Relaxed structures from a DFT study of these cases:
- an antiparallel bilayer of SnS2 in AbC AcB stacking; under a vertical pressure of 1 GPa, sites lettered from the bottom, anions in capitals
- an antiparallel bilayer of SnS2 midway between AbC AcB and AbC BaC stacking; under a vertical pressure of 1 GPa, sites lettered from the bottom, anions in capitals
- an antiparallel bilayer of SnS2 in AbC CbA stacking; under a vertical pressure of 1 GPa, sites lettered from the bottom, anions in capitals
- an antiparallel bilayer of SnS2 sliding from AbC AcB to AbC BaC stacking; under a vertical pressure of 1 GPa, sites lettered from the bottom, anions in capitals
- an antiparallel bilayer of SnS2 with its upper layer shifted 1/6 of the cell's long diagonal from AbC CbA stacking; under a vertical pressure of 1 GPa, sites lettered from the bottom, anions in capitals
- an antiparallel bilayer of SnS2 with its upper layer shifted 5/12 of the cell's long diagonal from AbC CbA stacking; under a vertical pressure of 1 GPa, sites lettered from the bottom, anions in capitals

They can include metastable forms, forms that only their symmetry keeps from distorting, and reference structures, such as a clean host or a free molecule. Many lattices were held, and may come from another functional.

A free-standing sheet (4 S and 2 Sn atoms), relaxed in r2SCAN+rVV10 under a vertical pressure of 1 GPa:
6
Lattice="3.1655 -1.8276 0 3.1655 1.8276 0 0 0 24" pbc="T T F"
S 0 0 7.284
Sn 2.11 0 8.746
S 4.221 0 10.209
S 4.221 0 13.791
Sn 2.11 0 15.254
S 0 0 16.716

A free-standing sheet (4 S and 2 Sn atoms), relaxed in r2SCAN+rVV10 with the layers' lateral shift held under a vertical pressure of 1 GPa:
6
Lattice="3.1655 -1.8276 0 3.1655 1.8276 0 0 0 24" pbc="T T F"
S 0.009 0 7.427
Sn 2.115 0 8.889
S 4.207 0 10.352
S 5.287 0 13.648
Sn 3.162 0 15.111
S 1.048 0 16.573

A free-standing sheet (4 S and 2 Sn atoms), relaxed in r2SCAN+rVV10 under a vertical pressure of 1 GPa:
6
Lattice="3.1655 -1.8276 0 3.1655 1.8276 0 0 0 24" pbc="T T F"
S 0 0 7.622
Sn 2.11 0 9.084
S 4.221 0 10.547
S 0 0 13.453
Sn 4.221 0 14.917
S 2.11 0 16.377

A free-standing sheet (4 S and 2 Sn atoms), relaxed in r2SCAN+rVV10 with the layers' lateral shift held under a vertical pressure of 1 GPa:
6
Lattice="3.1655 -1.8276 0 3.1655 1.8276 0 0 0 24" pbc="T T F"
S 6.324 0 7.592
Sn 2.107 0 9.054
S 4.23 0 10.517
S 0.526 0 13.483
Sn 4.749 0 14.946
S 2.639 0 16.407

A free-standing sheet (4 S and 2 Sn atoms), relaxed in r2SCAN+rVV10 with the layers' lateral shift held under a vertical pressure of 1 GPa:
6
Lattice="3.1655 -1.8276 0 3.1655 1.8276 0 0 0 24" pbc="T T F"
S 6.327 0 7.561
Sn 2.109 0 9.022
S 4.226 0 10.486
S 1.06 0 13.514
Sn 5.274 0 14.978
S 3.162 0 16.439

A free-standing sheet (4 S and 2 Sn atoms), relaxed in rev-vdW-DF2 under a vertical pressure of 1 GPa:
6
Lattice="3.1836 -1.8381 0 3.1836 1.8381 0 0 0 24" pbc="T T F"
S 0 0 7.278
Sn 2.122 0 8.758
S 4.245 0 10.241
S 4.245 0 13.759
Sn 2.122 0 15.242
S 0 0 16.722

A free-standing sheet (4 S and 2 Sn atoms), relaxed in rev-vdW-DF2 with the layers' lateral shift held under a vertical pressure of 1 GPa:
6
Lattice="3.1836 -1.8381 0 3.1836 1.8381 0 0 0 24" pbc="T T F"
S 0.012 0 7.427
Sn 2.128 0 8.908
S 4.226 0 10.392
S 5.32 0 13.609
Sn 3.178 0 15.092
S 1.052 0 16.572

A free-standing sheet (4 S and 2 Sn atoms), relaxed in rev-vdW-DF2 under a vertical pressure of 1 GPa:
6
Lattice="3.1836 -1.8381 0 3.1836 1.8381 0 0 0 24" pbc="T T F"
S 0 0 7.648
Sn 2.122 0 9.129
S 4.245 0 10.612
S 0 0 13.387
Sn 4.245 0 14.873
S 2.122 0 16.351

A free-standing sheet (4 S and 2 Sn atoms), relaxed in rev-vdW-DF2 with the layers' lateral shift held under a vertical pressure of 1 GPa:
6
Lattice="3.1836 -1.8381 0 3.1836 1.8381 0 0 0 24" pbc="T T F"
S 6.358 0 7.613
Sn 2.118 0 9.093
S 4.258 0 10.577
S 0.529 0 13.423
Sn 4.776 0 14.907
S 2.654 0 16.386

A free-standing sheet (4 S and 2 Sn atoms), relaxed in rev-vdW-DF2 with the layers' lateral shift held under a vertical pressure of 1 GPa:
6
Lattice="3.1836 -1.8381 0 3.1836 1.8381 0 0 0 24" pbc="T T F"
S 6.362 0 7.579
Sn 2.121 0 9.059
S 4.252 0 10.543
S 1.068 0 13.457
Sn 5.304 0 14.941
S 3.178 0 16.421

A free-standing sheet (4 S and 2 Sn atoms), relaxed in optB86b-vdW under a vertical pressure of 1 GPa:
6
Lattice="3.1778 -1.8347 0 3.1778 1.8347 0 0 0 24" pbc="T T F"
S 0 0 7.278
Sn 2.119 0 8.759
S 4.237 0 10.242
S 4.237 0 13.758
Sn 2.119 0 15.241
S 0 0 16.722

A free-standing sheet (4 S and 2 Sn atoms), relaxed in optB86b-vdW with the layers' lateral shift held under a vertical pressure of 1 GPa:
6
Lattice="3.1778 -1.8347 0 3.1778 1.8347 0 0 0 24" pbc="T T F"
S 0.012 0 7.425
Sn 2.124 0 8.906
S 4.219 0 10.39
S 5.31 0 13.61
Sn 3.173 0 15.094
S 1.05 0 16.575

A free-standing sheet (4 S and 2 Sn atoms), relaxed in optB86b-vdW under a vertical pressure of 1 GPa:
6
Lattice="3.1778 -1.8347 0 3.1778 1.8347 0 0 0 24" pbc="T T F"
S 0 0 7.641
Sn 2.119 0 9.123
S 4.237 0 10.607
S 0 0 13.393
Sn 4.237 0 14.879
S 2.119 0 16.358

A free-standing sheet (4 S and 2 Sn atoms), relaxed in optB86b-vdW with the layers' lateral shift held under a vertical pressure of 1 GPa:
6
Lattice="3.1778 -1.8347 0 3.1778 1.8347 0 0 0 24" pbc="T T F"
S 6.347 0 7.605
Sn 2.115 0 9.087
S 4.249 0 10.571
S 0.528 0 13.429
Sn 4.767 0 14.914
S 2.649 0 16.394

A free-standing sheet (4 S and 2 Sn atoms), relaxed in optB86b-vdW with the layers' lateral shift held under a vertical pressure of 1 GPa:
6
Lattice="3.1778 -1.8347 0 3.1778 1.8347 0 0 0 24" pbc="T T F"
S 6.351 0 7.574
Sn 2.117 0 9.054
S 4.244 0 10.539
S 1.066 0 13.461
Sn 5.294 0 14.946
S 3.173 0 16.426

A free-standing sheet (4 S and 2 Sn atoms), relaxed in LDA under a vertical pressure of 1 GPa:
6
Lattice="3.1343 -1.8096 0 3.1343 1.8096 0 0 0 24" pbc="T T F"
S 0 0 7.339
Sn 2.09 0 8.804
S 4.179 0 10.272
S 4.179 0 13.728
Sn 2.09 0 15.196
S 0 0 16.661

A free-standing sheet (4 S and 2 Sn atoms), relaxed in LDA with the layers' lateral shift held under a vertical pressure of 1 GPa:
6
Lattice="3.1343 -1.8096 0 3.1343 1.8096 0 0 0 24" pbc="T T F"
S 0.011 0 7.497
Sn 2.095 0 8.962
S 4.162 0 10.432
S 5.236 0 13.569
Sn 3.13 0 15.038
S 1.037 0 16.502

A free-standing sheet (4 S and 2 Sn atoms), relaxed in LDA under a vertical pressure of 1 GPa:
6
Lattice="3.1343 -1.8096 0 3.1343 1.8096 0 0 0 24" pbc="T T F"
S 0 0 7.746
Sn 2.09 0 9.212
S 4.179 0 10.683
S 0 0 13.317
Sn 4.179 0 14.79
S 2.09 0 16.253

A free-standing sheet (4 S and 2 Sn atoms), relaxed in LDA with the layers' lateral shift held under a vertical pressure of 1 GPa:
6
Lattice="3.1343 -1.8096 0 3.1343 1.8096 0 0 0 24" pbc="T T F"
S 6.259 0 7.704
Sn 2.085 0 9.169
S 4.193 0 10.641
S 0.522 0 13.359
Sn 4.702 0 14.831
S 2.612 0 16.295

A free-standing sheet (4 S and 2 Sn atoms), relaxed in LDA with the layers' lateral shift held under a vertical pressure of 1 GPa:
6
Lattice="3.1343 -1.8096 0 3.1343 1.8096 0 0 0 24" pbc="T T F"
S 6.262 0 7.671
Sn 2.087 0 9.135
S 4.187 0 10.607
S 1.053 0 13.393
Sn 5.222 0 14.865
S 3.128 0 16.329

A free-standing sheet (4 S and 2 Sn atoms), relaxed in r2SCAN+rVV10 with the layers' lateral shift held under a vertical pressure of 1 GPa:
6
Lattice="3.1655 -1.8276 0 3.1655 1.8276 0 0 0 24" pbc="T T F"
S 3.163 1.819 7.502
Sn 2.109 -0.004 8.964
S 4.224 0.013 10.427
S 1.059 0.444 13.573
Sn 5.275 0.461 15.036
S 3.163 0.465 16.498
